Relaxed structures from a DFT study of Hf(MeCp)2Me(OMe) adsorbed on TiN(111), with a full layer of NH in the places of the next N

They can include metastable forms and reference structures, such as a clean host or a free molecule. Learned potentials proposed many of the starting structures, and made any amorphous part.

A slab (C14H39HfN76O20Ti76), relaxed in rev-vdW-DF2 with the first 76 atoms held:
226
Lattice="13.0385 0 0 -6.5193 11.2917 0 0 0 34.0476" pbc="T T F"
O 1.715 0.198 5.007
O 6.863 0.792 5.007
O 12.009 1.387 5.007
O 4.118 1.981 5.007
O 9.264 2.576 5.007
O 1.373 3.169 5.007
O 6.519 3.764 5.007
O -1.373 4.358 5.007
O 3.774 4.953 5.007
O 8.921 5.547 5.007
O 1.029 6.142 5.007
O 6.177 6.735 5.007
O -1.715 7.329 5.007
O 3.431 7.924 5.007
O -4.46 8.518 5.007
O 0.686 9.113 5.007
O 5.833 9.707 5.007
O -2.059 10.301 5.007
O 3.088 10.895 5.007
Ti 3.431 0.397 5.958
Ti 8.578 0.99 5.958
Ti 0.686 1.585 5.958
Ti 5.833 2.179 5.958
Ti 10.979 2.773 5.958
Ti 3.088 3.368 5.958
Ti 8.234 3.962 5.958
Ti 0.344 4.556 5.958
Ti 5.49 5.15 5.958
Ti -2.401 5.745 5.958
Ti 2.745 6.339 5.958
Ti 7.892 6.934 5.958
Ti 0 7.527 5.958
Ti 5.147 8.122 5.958
Ti -2.745 8.716 5.958
Ti 2.401 9.311 5.958
Ti -5.49 9.905 5.958
Ti -0.344 10.5 5.958
Ti 4.804 11.094 5.958
N 0 0 7.18
N 5.147 0.595 7.18
N 10.293 1.189 7.18
N 2.401 1.782 7.18
N 7.549 2.377 7.18
N -0.344 2.971 7.18
N 4.804 3.566 7.18
N 9.951 4.16 7.18
N 2.059 4.755 7.18
N 7.205 5.348 7.18
N -0.686 5.943 7.18
N 4.46 6.537 7.18
N -3.431 7.132 7.18
N 1.715 7.726 7.18
N 6.863 8.321 7.18
N -1.029 8.915 7.18
N 4.118 9.508 7.18
N -3.774 10.103 7.18
N 1.373 10.697 7.18
Ti 1.715 0.198 8.401
Ti 6.863 0.792 8.401
Ti 12.009 1.387 8.401
Ti 4.118 1.981 8.401
Ti 9.264 2.576 8.401
Ti 1.373 3.169 8.401
Ti 6.519 3.764 8.401
Ti -1.373 4.358 8.401
Ti 3.774 4.953 8.401
Ti 8.921 5.547 8.401
Ti 1.029 6.142 8.401
Ti 6.177 6.735 8.401
Ti -1.715 7.329 8.401
Ti 3.431 7.924 8.401
Ti -4.46 8.518 8.401
Ti 0.686 9.113 8.401
Ti 5.833 9.707 8.401
Ti -2.059 10.301 8.401
Ti 3.088 10.895 8.401
N 3.432 0.396 9.623
N 8.579 0.99 9.623
N 0.686 1.585 9.623
N 5.834 2.18 9.623
N 10.98 2.773 9.623
N 3.09 3.368 9.622
N 8.235 3.962 9.622
N 0.344 4.556 9.622
N 5.491 5.15 9.623
N -2.401 5.745 9.622
N 2.746 6.34 9.623
N 7.892 6.934 9.623
N 0 7.528 9.623
N 5.147 8.123 9.624
N -2.744 8.716 9.623
N 2.403 9.311 9.624
N -5.49 9.906 9.623
N -0.343 10.499 9.622
N 4.804 11.094 9.624
Ti 5.147 0.596 10.846
Ti 10.295 1.19 10.85
Ti 2.404 1.783 10.846
Ti 7.55 2.377 10.846
Ti -0.342 2.972 10.845
Ti 9.951 4.161 10.847
Ti 2.06 4.752 10.846
Ti 7.207 5.348 10.848
Ti -0.685 5.941 10.848
Ti 4.464 6.536 10.845
Ti -3.429 7.132 10.844
Ti 1.715 7.726 10.845
Ti -1.027 8.914 10.85
Ti -3.771 10.104 10.845
Ti 1.374 10.698 10.85
Ti 0 -0.001 10.852
Ti 4.805 3.568 10.85
Ti 6.864 8.322 10.851
Ti 4.12 9.511 10.853
N 1.717 0.198 12.065
N 6.862 0.794 12.064
N 12.009 1.385 12.068
N 4.118 1.98 12.067
N 9.264 2.575 12.066
N 1.374 3.169 12.065
N 6.52 3.764 12.068
N -1.371 4.359 12.065
N 3.778 4.952 12.067
N 8.923 5.545 12.065
N 1.029 6.142 12.064
N 6.175 6.734 12.067
N -1.715 7.329 12.067
N 3.432 7.924 12.063
N -4.458 8.519 12.063
N 0.686 9.111 12.068
N 5.832 9.708 12.075
N -2.061 10.302 12.065
N 3.09 10.896 12.072
Ti 3.43 0.396 13.3
Ti 8.581 0.991 13.298
Ti 0.688 1.591 13.292
Ti 5.836 2.177 13.299
Ti 10.985 2.778 13.291
Ti 3.091 3.367 13.299
Ti 8.238 3.958 13.298
Ti 0.345 4.559 13.296
Ti 5.492 5.153 13.309
Ti -2.401 5.746 13.296
Ti 2.751 6.335 13.284
Ti 7.897 6.926 13.286
Ti 0 7.529 13.305
Ti 5.152 8.122 13.303
Ti -2.75 8.716 13.299
Ti 2.393 9.313 13.299
Ti -5.491 9.907 13.3
Ti -0.349 10.499 13.29
Ti 4.804 11.092 13.319
N 0.003 0.004 14.383
N 5.149 0.592 14.381
N 10.295 1.191 14.385
N 2.401 1.783 14.381
N 7.551 2.374 14.384
N -0.342 2.973 14.38
N 4.804 3.565 14.383
N 9.953 4.159 14.38
N 2.059 4.755 14.373
N 7.209 5.348 14.38
N -0.683 5.943 14.384
N 4.46 6.54 14.383
N -3.433 7.13 14.381
N 1.719 7.723 14.375
N 6.868 8.316 14.37
N -1.031 8.915 14.38
N 4.111 9.502 14.384
N -3.777 10.102 14.384
N 1.368 10.699 14.371
H 0.064 0.046 15.404
H 5.152 0.587 15.405
H 10.316 1.264 15.406
H 2.405 1.779 15.405
H 7.548 2.373 15.408
H -0.332 2.976 15.404
H 4.814 3.551 15.407
H 9.954 4.162 15.404
H 2.059 4.741 15.396
H 7.226 5.34 15.404
H -0.692 5.933 15.408
H 4.437 6.585 15.406
H -3.425 7.127 15.405
H 1.779 7.627 15.391
H 6.961 8.256 15.386
H -1.043 8.928 15.405
H 4.031 9.452 15.403
H -3.778 10.105 15.409
H 1.302 10.748 15.39
H 5.788 9.55 16.453
H 1.467 8.999 16.767
H 2.967 11.224 16.918
H 3.473 5.392 17.121
H 6.113 6.795 17.055
H 1.984 6.38 17.175
C 5.881 9.575 17.539
H 7.785 7.143 17.559
C 2.897 6.105 17.741
C 1.708 9.539 17.682
C 2.51 10.71 17.762
C 6.734 7.136 17.897
H 11.827 0.392 18.028
O 3.671 7.225 18.051
C 6.316 8.496 18.364
C 5.64 10.705 18.369
H 0.134 7.443 18.455
H 2.58 5.58 18.661
H 6.646 6.394 18.704
Hf 3.863 8.967 18.901
C 1.288 9.179 18.986
C 2.569 11.096 19.131
C 0.394 8.032 19.346
H 9.616 0.665 19.534
C 6.282 8.957 19.703
C 5.87 10.321 19.708
H -0.545 8.396 19.792
C 1.836 10.144 19.882
H 0.859 7.353 20.077
H 6.534 8.367 20.58
H 5.742 10.944 20.59
C 3.717 8.138 21.006
H 1.701 10.15 20.96
H 4.422 7.296 21.113
H 2.71 7.746 21.228
H 3.961 8.866 21.798

A slab (C14H39HfN76O20Ti76), relaxed in vdW-DF2 with the first 76 atoms held:
226
Lattice="13.3432 0 0 -6.6716 11.5556 0 0 0 34.8432" pbc="T T F"
O 1.756 0.203 5.124
O 7.023 0.811 5.124
O 12.289 1.419 5.124
O 4.214 2.027 5.124
O 9.48 2.636 5.124
O 1.405 3.243 5.124
O 6.671 3.852 5.124
O -1.405 4.46 5.124
O 3.862 5.069 5.124
O 9.13 5.676 5.124
O 1.054 6.285 5.124
O 6.321 6.893 5.124
O -1.756 7.5 5.124
O 3.511 8.109 5.124
O -4.564 8.717 5.124
O 0.702 9.326 5.124
O 5.97 9.933 5.124
O -2.107 10.542 5.124
O 3.16 11.15 5.124
Ti 3.511 0.406 6.098
Ti 8.778 1.014 6.098
Ti 0.702 1.622 6.098
Ti 5.97 2.23 6.098
Ti 11.236 2.838 6.098
Ti 3.16 3.446 6.098
Ti 8.427 4.055 6.098
Ti 0.351 4.663 6.098
Ti 5.618 5.271 6.098
Ti -2.457 5.879 6.098
Ti 2.809 6.487 6.098
Ti 8.076 7.096 6.098
Ti 0 7.703 6.098
Ti 5.267 8.312 6.098
Ti -2.809 8.92 6.098
Ti 2.458 9.529 6.098
Ti -5.618 10.136 6.098
Ti -0.352 10.745 6.098
Ti 4.916 11.353 6.098
N 0 0 7.348
N 5.268 0.609 7.348
N 10.534 1.216 7.348
N 2.458 1.824 7.348
N 7.725 2.433 7.348
N -0.352 3.041 7.348
N 4.916 3.649 7.348
N 10.183 4.257 7.348
N 2.107 4.866 7.348
N 7.373 5.473 7.348
N -0.702 6.082 7.348
N 4.564 6.69 7.348
N -3.511 7.299 7.348
N 1.756 7.906 7.348
N 7.023 8.515 7.348
N -1.054 9.123 7.348
N 4.214 9.73 7.348
N -3.862 10.339 7.348
N 1.405 10.947 7.348
Ti 1.756 0.203 8.597
Ti 7.023 0.811 8.597
Ti 12.289 1.419 8.597
Ti 4.214 2.027 8.597
Ti 9.48 2.636 8.597
Ti 1.405 3.243 8.597
Ti 6.671 3.852 8.597
Ti -1.405 4.46 8.597
Ti 3.862 5.069 8.597
Ti 9.13 5.676 8.597
Ti 1.054 6.285 8.597
Ti 6.321 6.893 8.597
Ti -1.756 7.5 8.597
Ti 3.511 8.109 8.597
Ti -4.564 8.717 8.597
Ti 0.702 9.326 8.597
Ti 5.97 9.933 8.597
Ti -2.107 10.542 8.597
Ti 3.16 11.15 8.597
N 3.512 0.406 9.847
N 8.779 1.013 9.847
N 0.702 1.622 9.847
N 5.97 2.23 9.847
N 11.237 2.838 9.847
N 3.161 3.446 9.846
N 8.428 4.054 9.846
N 0.351 4.663 9.846
N 5.619 5.271 9.847
N -2.457 5.879 9.846
N 2.81 6.487 9.847
N 8.077 7.095 9.846
N 0 7.704 9.847
N 5.267 8.313 9.847
N -2.808 8.92 9.847
N 2.458 9.528 9.848
N -5.618 10.137 9.847
N -0.351 10.745 9.847
N 4.916 11.353 9.848
Ti 0 0 11.103
Ti 5.268 0.61 11.099
Ti 10.535 1.217 11.103
Ti 2.46 1.824 11.099
Ti 7.726 2.433 11.098
Ti -0.35 3.042 11.099
Ti 4.916 3.651 11.103
Ti 10.183 4.259 11.1
Ti 2.107 4.863 11.1
Ti 7.375 5.473 11.1
Ti -0.701 6.08 11.101
Ti 4.568 6.689 11.099
Ti -3.507 7.299 11.097
Ti 1.756 7.906 11.099
Ti 7.025 8.516 11.101
Ti -1.051 9.122 11.102
Ti 4.215 9.732 11.106
Ti -3.859 10.34 11.099
Ti 1.405 10.947 11.103
N 1.758 0.203 12.344
N 7.022 0.812 12.344
N 12.29 1.419 12.346
N 4.214 2.027 12.346
N 9.48 2.636 12.345
N 1.406 3.244 12.344
N 6.673 3.851 12.346
N -1.403 4.46 12.345
N 3.865 5.067 12.346
N 9.132 5.675 12.343
N 1.053 6.284 12.343
N 6.32 6.891 12.344
N -1.756 7.5 12.346
N 3.512 8.109 12.343
N -4.561 8.718 12.341
N 0.703 9.324 12.347
N 5.97 9.935 12.349
N -2.107 10.542 12.345
N 3.162 11.15 12.35
Ti 3.511 0.406 13.617
Ti 8.781 1.013 13.612
Ti 0.704 1.628 13.607
Ti 5.973 2.228 13.614
Ti 11.241 2.842 13.608
Ti 3.163 3.447 13.616
Ti 8.43 4.05 13.614
Ti 0.353 4.666 13.614
Ti 5.621 5.272 13.622
Ti -2.457 5.88 13.613
Ti 2.814 6.485 13.603
Ti 8.081 7.089 13.6
Ti -0.001 7.705 13.615
Ti 5.272 8.311 13.614
Ti -2.814 8.92 13.616
Ti 2.453 9.53 13.617
Ti -5.619 10.139 13.612
Ti -0.355 10.744 13.61
Ti 4.917 11.353 13.63
N 0.004 0.003 14.695
N 5.268 0.607 14.695
N 10.536 1.219 14.697
N 2.458 1.825 14.695
N 7.727 2.431 14.696
N -0.349 3.042 14.693
N 4.917 3.649 14.696
N 10.184 4.256 14.694
N 2.108 4.866 14.691
N 7.377 5.473 14.692
N -0.7 6.082 14.697
N 4.567 6.693 14.695
N -3.514 7.297 14.695
N 1.758 7.903 14.69
N 7.028 8.511 14.678
N -1.054 9.122 14.694
N 4.211 9.726 14.696
N -3.865 10.338 14.697
N 1.401 10.949 14.689
H 0.052 0.041 15.713
H 5.273 0.603 15.714
H 10.538 1.27 15.716
H 2.458 1.821 15.714
H 7.726 2.427 15.716
H -0.345 3.042 15.713
H 4.925 3.638 15.716
H 10.185 4.257 15.713
H 2.108 4.858 15.71
H 7.392 5.469 15.711
H -0.707 6.079 15.716
H 4.556 6.718 15.714
H -3.512 7.295 15.714
H 1.771 7.842 15.706
H 7.094 8.472 15.691
H -1.06 9.129 15.714
H 4.185 9.69 15.714
H -3.868 10.341 15.717
H 1.365 10.985 15.706
H 6.076 9.821 16.925
H 1.721 9.247 17.195
H 3.282 11.427 17.341
H 6.314 6.959 17.38
H 3.641 5.54 17.571
H 2.206 6.588 17.563
H 8.012 7.29 17.744
C 6.198 9.764 17.996
C 1.961 9.789 18.097
C 3.06 6.254 18.167
C 7.003 7.267 18.17
C 2.801 10.938 18.176
O 3.878 7.35 18.549
H 12.398 0.297 18.649
C 6.63 8.617 18.735
H 6.985 6.5 18.947
H 0.391 7.681 18.915
C 6.027 10.849 18.911
H 2.677 5.738 19.056
Hf 4.131 9.119 19.381
C 1.505 9.463 19.403
C 2.85 11.342 19.544
C 0.553 8.347 19.765
H 10.057 0.636 19.939
H -0.421 8.749 20.061
C 6.655 8.989 20.103
C 6.287 10.366 20.216
C 2.064 10.428 20.296
H 0.924 7.747 20.599
H 6.917 8.339 20.924
H 6.219 10.93 21.133
H 1.906 10.46 21.362
C 3.948 8.354 21.542
H 4.664 7.541 21.709
H 2.948 7.951 21.739
H 4.144 9.12 22.3
